Relaxed structures from a DFT study of F on O's site in amorphous Ga-Zn oxide (Ga:Zn = 1:2)

They can include metastable forms and reference structures, such as a clean host or a free molecule. Learned potentials proposed many of the starting structures, and made any amorphous part.

A periodic cell (FGa24O83Zn48, charge +1), relaxed in r2SCAN:
156
Lattice="12.6149 0 0 0 12.6149 0 0 0 12.6149" pbc="T T T"
Zn 6.27 1.233 0.19
Zn 4.041 5.825 0.25
Ga 1.144 7.052 0.262
O 11.204 0.533 0.625
O 4.601 12.537 0.645
Zn 11.955 2.378 0.843
O 1.454 12.542 0.836
O 0.997 3.371 0.891
Zn 6.563 4.059 0.852
O 8.254 0.713 1.008
O 8.55 4.444 0.97
Zn 10.445 6.764 0.998
O 4.226 9.27 1.108
O 12.25 7.509 1.175
O 8.963 7.998 1.203
O 5.551 5.55 1.325
O 2.477 6.583 1.418
Ga 8.05 11.508 1.534
Ga 3.056 0.201 1.621
Zn 5.006 10.818 1.72
Zn 12.463 12.568 1.878
O 6.299 2.34 2.094
Zn 3.279 8.27 2.341
O 3.193 1.871 2.482
Ga 1.581 2.817 2.549
O 9.348 10.656 2.49
O 6.557 11.339 2.594
O 12.596 1.891 2.727
Zn 8.677 5.067 2.761
Ga 12.579 8.207 2.814
Ga 9.342 8.797 2.792
Zn 8.046 1.91 2.915
O 10.243 6.188 2.939
O 3.1 11.552 2.968
Zn 5.224 5.599 3.171
O 1.59 8.953 3.167
Ga 4.893 2.229 3.273
Zn 2.174 5.96 3.269
O 11.094 8.979 3.466
O 12.466 11.842 3.644
O 1.651 4.223 3.723
O 3.824 6.914 3.689
Zn 10.764 10.947 3.742
O 7.124 5.724 3.844
Zn 1.498 10.771 3.822
O 8.885 3.471 4.022
O 4.684 3.892 4.045
O 8.55 0.571 4.149
O 0.336 6.809 4.119
Zn 6.946 12.145 4.277
O 5.268 0.764 4.446
Zn 12.302 1.012 4.44
Ga 11.3 5.996 4.373
O 8.438 8.514 4.399
Zn 3.924 11.941 4.654
Ga 7.251 7.228 4.883
O 11.591 4.288 5.012
Ga 0.788 3.875 5.309
Zn 3.914 8.029 5.255
O 3.907 10.037 5.338
O 1.004 2.06 5.378
Ga 10.148 3.142 5.359
Zn 7.653 4.405 5.416
Zn 1.084 8.138 5.394
O 10.925 1.506 5.737
O 5.811 7.992 5.716
O 0.801 10.007 5.685
O 10.346 11.014 5.676
Zn 9.388 0.175 5.823
Ga 4.751 3.849 5.886
F 10.671 6.842 5.905
Zn 8.774 9.774 5.912
O 7.272 11.053 5.86
O 6.433 3.069 6.146
Zn 5.706 9.938 6.079
O 2.758 12.408 6.143
Zn 5.286 1.226 6.359
O 7.554 6.156 6.45
O 2.478 7.429 6.435
O 3.752 2.455 6.45
Ga 2.244 1.459 6.615
Ga 11.922 10.619 6.632
O 4.444 5.432 6.7
Zn 2.493 10.588 6.714
O 9.194 3.731 6.844
O 1.315 4.708 6.811
Ga 2.712 5.825 7.267
Zn 5.814 6.652 7.332
Zn 9.047 6.906 7.308
Zn 7.806 2.406 7.41
O 8.496 0.53 7.534
Zn 12.042 1.414 7.464
O 0.026 12.086 7.531
O 8.691 8.802 7.651
O 11.375 9.344 7.819
O 5.616 0.316 7.929
Zn 7.096 11.668 7.86
O 5.796 10.144 8.002
O 1.264 1.952 8.099
Zn 11.595 7.531 8.305
O 2.747 9.672 8.346
Zn 10.06 4.187 8.638
O 10.647 1.999 8.722
Zn 1.098 3.938 8.723
O 10.131 6.296 8.702
O 5.409 7.74 8.858
Ga 4.452 9.367 8.927
Zn 7.142 8.906 8.991
Ga 9.787 9.822 8.976
O 10.411 11.587 8.962
Ga 9.516 0.609 9.105
O 2.656 5.322 9.057
O 7.119 2.379 9.174
Ga 12.175 11.848 9.332
O 11.872 4.247 9.383
O 8.043 10.618 9.416
Ga 5.62 1.328 9.452
O 4.13 2.347 9.584
O 0.324 7.22 9.59
Zn 2.384 1.572 9.766
O 5.892 5.032 9.882
Zn 2.269 10.666 9.899
Zn 4.129 4.226 10.05
Zn 11.851 2.493 10.336
O 8.818 4.406 10.332
Zn 2.196 6.792 10.308
Ga 7.09 3.75 10.37
Zn 9.389 6.993 10.424
O 10.422 8.748 10.378
O 0.417 10.653 10.421
O 12.301 0.626 10.489
O 1.247 2.938 10.6
Zn 12.024 5.734 10.56
Zn 5.8 6.812 10.585
Zn 12.44 8.838 10.649
O 4.151 10.082 10.648
O 2.629 12.462 10.595
O 7.581 7.76 10.747
O 8.947 0.53 10.844
O 5.999 0.226 10.93
Zn 7.604 11.677 10.966
O 3.992 7.052 11.312
Zn 4.347 11.942 11.369
O 1.011 5.629 11.711
O 1.579 8.403 11.711
Zn 0.936 12.485 11.671
O 10.482 5.95 11.844
O 3.586 4.192 11.948
O 6.7 2.927 11.957
Ga 1.816 3.953 11.986
Ga 9.509 4.344 12.042
Zn 3.558 8.823 12.014
O 10.553 2.792 12.103
Zn 8.102 8.797 12.298
Ga 9.677 1.057 12.416
O 7.681 10.621 12.574

A periodic cell (FGa24O83Zn48, charge +1), relaxed in HSE06:
156
Lattice="12.6149 0 0 0 12.6149 0 0 0 12.6149" pbc="T T T"
Zn 6.276 1.236 0.184
Zn 4.032 5.819 0.249
Ga 1.144 7.05 0.267
O 4.592 12.525 0.646
O 11.179 0.547 0.651
O 1.462 12.541 0.826
Zn 11.934 2.389 0.862
O 0.994 3.362 0.883
Zn 6.564 4.053 0.86
O 8.247 0.708 0.996
O 8.545 4.44 0.974
Zn 10.444 6.771 1
O 4.238 9.258 1.113
O 12.25 7.517 1.166
O 8.952 7.994 1.219
O 5.542 5.543 1.321
O 2.469 6.581 1.422
Ga 8.049 11.512 1.534
Ga 3.055 0.198 1.622
Zn 5.021 10.815 1.699
Zn 12.475 12.576 1.86
O 6.298 2.336 2.105
Zn 3.269 8.268 2.338
O 3.196 1.871 2.473
Ga 1.586 2.819 2.535
O 9.346 10.66 2.485
O 6.564 11.327 2.593
O 12.609 1.894 2.723
Zn 8.681 5.065 2.765
Ga 12.567 8.2 2.807
Ga 9.327 8.812 2.792
Zn 8.044 1.918 2.928
O 10.271 6.147 2.919
O 3.078 11.563 2.973
Zn 5.229 5.6 3.168
O 1.572 8.948 3.16
Ga 4.891 2.226 3.275
Zn 2.171 5.962 3.272
O 11.082 8.97 3.448
O 12.455 11.845 3.625
O 1.651 4.218 3.714
O 3.822 6.915 3.685
Zn 10.768 10.933 3.741
O 7.128 5.73 3.849
Zn 1.477 10.766 3.805
O 8.892 3.476 4.036
O 4.688 3.886 4.045
O 0.329 6.812 4.111
O 8.539 0.574 4.154
Zn 6.943 12.141 4.274
O 5.261 0.763 4.447
Zn 12.303 1.016 4.428
Ga 11.309 5.978 4.36
O 8.432 8.514 4.397
Zn 3.909 11.943 4.651
Ga 7.253 7.227 4.887
O 11.601 4.28 5.012
Ga 0.795 3.862 5.299
Zn 3.92 8.024 5.254
O 3.919 10.036 5.334
O 1.007 2.052 5.376
Ga 10.153 3.147 5.368
Zn 7.661 4.408 5.428
Zn 1.079 8.14 5.39
O 10.927 1.511 5.728
O 5.813 7.983 5.718
O 0.796 10.011 5.684
O 10.352 11.014 5.673
Zn 9.393 0.177 5.819
Ga 4.753 3.85 5.883
F 10.65 6.822 5.871
Zn 8.774 9.778 5.911
O 7.268 11.047 5.859
Zn 5.709 9.925 6.095
O 6.43 3.078 6.152
O 2.783 12.417 6.167
Zn 5.266 1.235 6.362
O 3.744 2.467 6.444
O 2.472 7.417 6.42
O 7.561 6.162 6.45
Ga 2.246 1.463 6.613
Ga 11.923 10.621 6.635
O 4.44 5.428 6.7
Zn 2.503 10.582 6.699
O 1.323 4.7 6.794
O 9.201 3.726 6.851
Ga 2.709 5.819 7.257
Zn 5.813 6.645 7.329
Zn 9.062 6.92 7.294
Zn 7.803 2.405 7.416
O 8.511 0.535 7.536
Zn 12.043 1.406 7.459
O 0.018 12.08 7.542
O 8.693 8.809 7.654
O 11.366 9.346 7.806
O 5.638 0.334 7.927
Zn 7.1 11.672 7.851
O 5.798 10.15 8.013
O 1.266 1.953 8.091
O 2.767 9.674 8.336
Zn 11.58 7.557 8.367
O 10.659 1.987 8.725
Zn 1.092 3.941 8.713
Zn 10.057 4.201 8.65
O 10.119 6.305 8.708
O 5.424 7.75 8.853
Ga 4.46 9.368 8.931
O 2.648 5.325 9.045
Zn 7.149 8.918 8.997
Ga 9.79 9.829 8.973
O 10.417 11.586 8.974
Ga 9.524 0.605 9.105
O 7.12 2.387 9.179
Ga 12.173 11.852 9.342
O 11.871 4.249 9.386
O 8.053 10.627 9.413
Ga 5.63 1.331 9.454
O 4.141 2.344 9.579
O 0.321 7.227 9.626
Zn 2.391 1.582 9.759
O 5.89 5.029 9.887
Zn 2.283 10.672 9.88
Zn 4.127 4.222 10.051
Zn 11.857 2.486 10.33
O 8.81 4.401 10.344
Zn 2.194 6.779 10.317
Ga 7.086 3.752 10.373
Zn 9.385 7.003 10.431
O 10.44 8.745 10.355
O 0.434 10.659 10.414
O 12.304 0.619 10.504
O 1.247 2.94 10.593
Zn 12.022 5.728 10.573
Zn 5.799 6.812 10.574
O 4.149 10.078 10.647
O 2.64 12.464 10.576
Zn 12.455 8.852 10.684
O 8.958 0.529 10.842
O 7.579 7.769 10.76
O 6.002 0.226 10.927
Zn 7.616 11.678 10.97
O 3.99 7.05 11.31
Zn 4.35 11.944 11.362
O 1.009 5.627 11.723
O 1.582 8.409 11.739
Zn 0.961 12.461 11.657
O 10.47 5.949 11.848
O 3.569 4.194 11.943
O 6.678 2.934 11.953
Ga 1.806 3.949 11.982
Ga 9.502 4.345 12.048
Zn 3.563 8.819 12.017
O 10.542 2.796 12.113
Zn 8.063 8.791 12.33
Ga 9.674 1.061 12.414
O 7.669 10.622 12.581

A periodic cell (FGa24O83Zn48, charge -1), relaxed in r2SCAN:
156
Lattice="12.6149 0 0 0 12.6149 0 0 0 12.6149" pbc="T T T"
Zn 6.205 1.233 0.209
Ga 1.23 7.267 0.164
Zn 4.046 5.804 0.281
O 11.229 0.541 0.606
O 4.569 12.544 0.646
Zn 11.966 2.385 0.858
O 0.971 3.423 0.903
Zn 6.55 4.029 0.858
Zn 10.583 6.848 0.914
O 1.423 12.561 0.886
O 8.519 4.375 0.952
O 8.304 0.777 1.053
O 12.328 7.723 1.062
O 9.092 8.086 1.095
O 4.435 9.228 1.189
O 5.534 5.491 1.372
O 2.48 6.645 1.364
Ga 8.133 11.545 1.502
Ga 3.034 0.195 1.654
Zn 5.002 10.874 1.789
Zn 12.428 12.554 1.929
O 6.287 2.309 2.101
Zn 3.294 8.295 2.317
O 3.184 1.881 2.486
Ga 1.577 2.843 2.547
O 9.429 10.746 2.519
O 6.624 11.404 2.537
O 12.601 1.895 2.746
Zn 8.738 5.08 2.719
O 10.454 5.948 2.665
Ga 9.346 8.881 2.7
Ga 0.019 8.254 2.802
Zn 8.08 1.935 2.906
O 1.605 9.098 2.897
O 3.156 11.554 2.999
Zn 5.227 5.613 3.213
Zn 2.105 6.034 3.233
Ga 4.883 2.231 3.282
O 11.078 8.919 3.45
O 1.693 4.246 3.715
O 3.803 6.907 3.663
O 12.516 11.825 3.693
O 7.181 5.733 3.817
Zn 10.855 10.862 3.836
O 8.929 3.489 4.009
O 0.36 6.829 4.034
Zn 1.537 10.673 3.963
O 4.702 3.885 4.07
O 8.529 0.636 4.22
Ga 11.356 5.944 4.223
Zn 6.949 12.178 4.245
O 8.361 8.604 4.275
O 5.245 0.754 4.448
Zn 12.369 0.996 4.477
Zn 3.858 11.966 4.737
Ga 7.269 7.256 4.841
O 11.664 4.279 5.009
Zn 3.796 8.043 5.214
Ga 10.193 3.162 5.344
Ga 0.855 3.867 5.311
O 1.085 2.049 5.371
Zn 7.707 4.464 5.426
F 10.014 6.495 5.38
O 3.797 10.036 5.371
O 5.764 8.004 5.598
O 10.344 10.965 5.747
Zn 9.436 0.178 5.835
O 10.965 1.516 5.751
Zn 8.7 9.802 5.839
O 0.746 9.899 5.76
O 7.196 11.068 5.826
Ga 4.768 3.841 5.91
Zn 0.622 7.809 6.027
Zn 5.635 9.925 6.023
O 6.471 3.087 6.127
O 2.699 12.365 6.229
Zn 5.354 1.237 6.341
O 2.482 7.404 6.443
O 3.794 2.424 6.479
O 7.529 6.227 6.451
Ga 2.269 1.451 6.672
O 4.471 5.409 6.738
O 9.214 3.735 6.827
O 1.455 4.59 6.84
Zn 2.395 10.512 6.814
Ga 11.903 10.517 6.754
Zn 9.126 6.975 7.21
Ga 2.747 5.832 7.297
Zn 5.786 6.733 7.256
Zn 7.821 2.421 7.397
O 8.495 0.54 7.525
Zn 12.041 1.389 7.506
O 8.659 8.856 7.59
O 12.568 12.055 7.594
Zn 7.043 11.67 7.822
O 5.593 0.33 7.929
Zn 11.867 7.328 7.895
O 5.723 10.139 7.939
O 1.258 1.921 8.138
O 11.36 9.42 8.153
O 2.655 9.665 8.5
Zn 10.101 4.238 8.593
O 10.186 6.323 8.61
O 10.638 2.038 8.735
Zn 1.128 3.927 8.749
O 5.34 7.745 8.817
Zn 7.081 8.896 8.944
Ga 4.404 9.398 8.931
Ga 9.653 9.889 8.976
Ga 9.472 0.678 9.123
O 2.641 5.386 9.104
O 10.329 11.649 9.115
O 7.098 2.363 9.158
O 11.892 4.275 9.39
O 7.921 10.666 9.376
Ga 12.127 11.838 9.394
Ga 5.574 1.34 9.454
O 4.05 2.303 9.639
O 0.205 7.325 9.639
Zn 2.303 1.47 9.861
O 5.868 4.969 9.859
Zn 4.096 4.207 10.103
O 8.803 4.431 10.328
Zn 2.194 6.91 10.27
Zn 9.312 6.882 10.278
Zn 12.02 8.923 10.288
Zn 2.143 10.27 10.296
Zn 11.854 2.525 10.351
Ga 7.088 3.726 10.369
O 12.354 0.665 10.483
Zn 12.021 5.797 10.541
Zn 5.867 6.773 10.516
O 10.049 8.863 10.538
O 1.252 2.977 10.623
O 7.577 7.752 10.623
O 0.24 10.624 10.573
O 2.541 12.308 10.637
O 4.277 10.054 10.687
O 5.95 0.236 10.934
O 8.883 0.651 10.862
Zn 7.577 11.742 10.951
O 4.131 6.968 11.328
Zn 4.295 11.929 11.351
O 1.923 8.5 11.578
O 1.023 5.747 11.707
Zn 0.874 12.418 11.73
O 10.46 5.974 11.792
O 6.64 2.907 11.944
Ga 1.774 4.048 11.998
O 3.557 4.168 11.995
Ga 9.514 4.373 12.046
Zn 8.551 8.933 12.009
O 10.573 2.822 12.104
Zn 3.932 8.727 12.068
Ga 9.685 1.098 12.425
O 7.91 10.686 12.511

A periodic cell (FGa24O83Zn48, charge -1), relaxed in HSE06:
156
Lattice="12.6149 0 0 0 12.6149 0 0 0 12.6149" pbc="T T T"
Zn 6.196 1.238 0.208
Ga 1.229 7.262 0.16
Zn 4.042 5.8 0.274
O 11.215 0.551 0.62
O 4.559 12.536 0.649
Zn 11.952 2.395 0.872
O 0.973 3.415 0.897
Zn 6.553 4.022 0.868
Zn 10.578 6.85 0.918
O 1.43 12.563 0.877
O 8.517 4.377 0.955
O 12.327 7.722 1.049
O 8.308 0.773 1.052
O 9.085 8.086 1.108
O 4.429 9.227 1.185
O 5.524 5.481 1.369
O 2.472 6.647 1.36
Ga 8.135 11.547 1.505
Ga 3.031 0.192 1.656
Zn 5.013 10.87 1.772
Zn 12.439 12.561 1.915
O 6.285 2.301 2.11
Zn 3.281 8.297 2.308
O 3.186 1.879 2.482
Ga 1.584 2.843 2.536
O 9.422 10.742 2.522
O 6.628 11.396 2.535
O 12.612 1.899 2.742
Zn 8.743 5.075 2.724
O 10.461 5.936 2.664
Ga 9.339 8.884 2.705
Ga 0.012 8.245 2.786
Zn 8.083 1.93 2.91
O 1.588 9.099 2.886
O 3.132 11.562 3.004
Zn 5.227 5.613 3.207
Zn 2.104 6.033 3.228
Ga 4.881 2.226 3.286
O 11.076 8.916 3.43
O 1.695 4.24 3.707
O 3.801 6.912 3.654
O 12.498 11.832 3.679
O 7.181 5.737 3.82
Zn 10.855 10.848 3.838
Zn 1.509 10.675 3.945
O 8.934 3.489 4.019
O 0.357 6.824 4.008
O 4.708 3.878 4.071
O 8.522 0.632 4.223
Ga 11.363 5.939 4.218
Zn 6.948 12.171 4.244
O 8.365 8.596 4.281
O 5.24 0.752 4.451
Zn 12.365 1.004 4.467
Zn 3.848 11.966 4.733
Ga 7.272 7.252 4.843
O 11.668 4.277 5.001
Zn 3.803 8.043 5.208
Ga 0.858 3.863 5.3
O 1.082 2.048 5.37
Ga 10.198 3.169 5.351
Zn 7.711 4.463 5.432
F 10.033 6.499 5.378
O 3.817 10.04 5.37
O 5.769 7.993 5.598
O 10.963 1.523 5.744
O 10.35 10.963 5.749
Zn 9.439 0.18 5.835
Zn 8.705 9.802 5.844
O 0.747 9.918 5.763
O 7.197 11.06 5.826
Ga 4.769 3.841 5.907
Zn 0.629 7.813 6.03
Zn 5.644 9.909 6.04
O 6.468 3.093 6.135
O 2.715 12.377 6.24
Zn 5.336 1.247 6.345
O 7.537 6.23 6.448
O 2.493 7.396 6.436
O 3.786 2.434 6.471
Ga 2.267 1.458 6.665
O 4.468 5.399 6.741
O 9.219 3.731 6.831
O 1.456 4.588 6.824
Zn 2.408 10.515 6.801
Ga 11.904 10.516 6.763
Zn 9.132 6.982 7.208
Ga 2.743 5.826 7.287
Zn 5.784 6.723 7.25
Zn 7.819 2.423 7.405
O 8.507 0.547 7.53
Zn 12.039 1.385 7.504
O 8.667 8.86 7.599
O 12.554 12.055 7.604
Zn 7.046 11.674 7.816
O 5.609 0.343 7.928
Zn 11.872 7.317 7.91
O 5.728 10.143 7.95
O 1.259 1.924 8.129
O 11.359 9.436 8.166
O 2.677 9.663 8.488
Zn 10.094 4.248 8.609
O 10.168 6.325 8.622
O 10.645 2.029 8.739
Zn 1.123 3.931 8.741
O 5.361 7.753 8.81
Ga 4.415 9.395 8.933
Zn 7.091 8.907 8.955
Ga 9.657 9.896 8.984
Ga 9.479 0.676 9.126
O 2.633 5.387 9.092
O 10.33 11.651 9.134
O 7.093 2.369 9.162
O 11.891 4.274 9.39
O 7.929 10.678 9.374
Ga 12.124 11.84 9.401
Ga 5.579 1.339 9.456
O 4.058 2.298 9.635
O 0.19 7.326 9.663
Zn 2.307 1.475 9.853
O 5.87 4.965 9.869
Zn 4.096 4.203 10.104
Zn 11.858 2.518 10.346
O 8.796 4.413 10.341
Zn 2.183 6.9 10.272
Zn 9.318 6.904 10.29
Zn 12.013 8.933 10.293
Zn 2.154 10.276 10.27
Ga 7.083 3.722 10.376
O 12.359 0.659 10.49
Zn 5.868 6.772 10.507
O 10.045 8.875 10.547
O 1.25 2.976 10.619
Zn 12.015 5.789 10.552
O 7.577 7.76 10.633
O 0.254 10.626 10.566
O 2.548 12.31 10.627
O 4.274 10.052 10.682
O 5.95 0.236 10.935
O 8.892 0.657 10.863
Zn 7.588 11.749 10.954
O 4.136 6.968 11.327
Zn 4.298 11.927 11.347
O 1.922 8.492 11.581
O 1.019 5.74 11.713
Zn 0.889 12.395 11.72
O 10.448 5.969 11.797
O 6.623 2.91 11.945
Ga 1.767 4.042 11.994
O 3.543 4.169 11.989
Zn 8.536 8.936 12.024
O 10.566 2.826 12.117
Ga 9.507 4.372 12.05
Zn 3.924 8.725 12.063
Ga 9.684 1.101 12.427
O 7.907 10.693 12.518
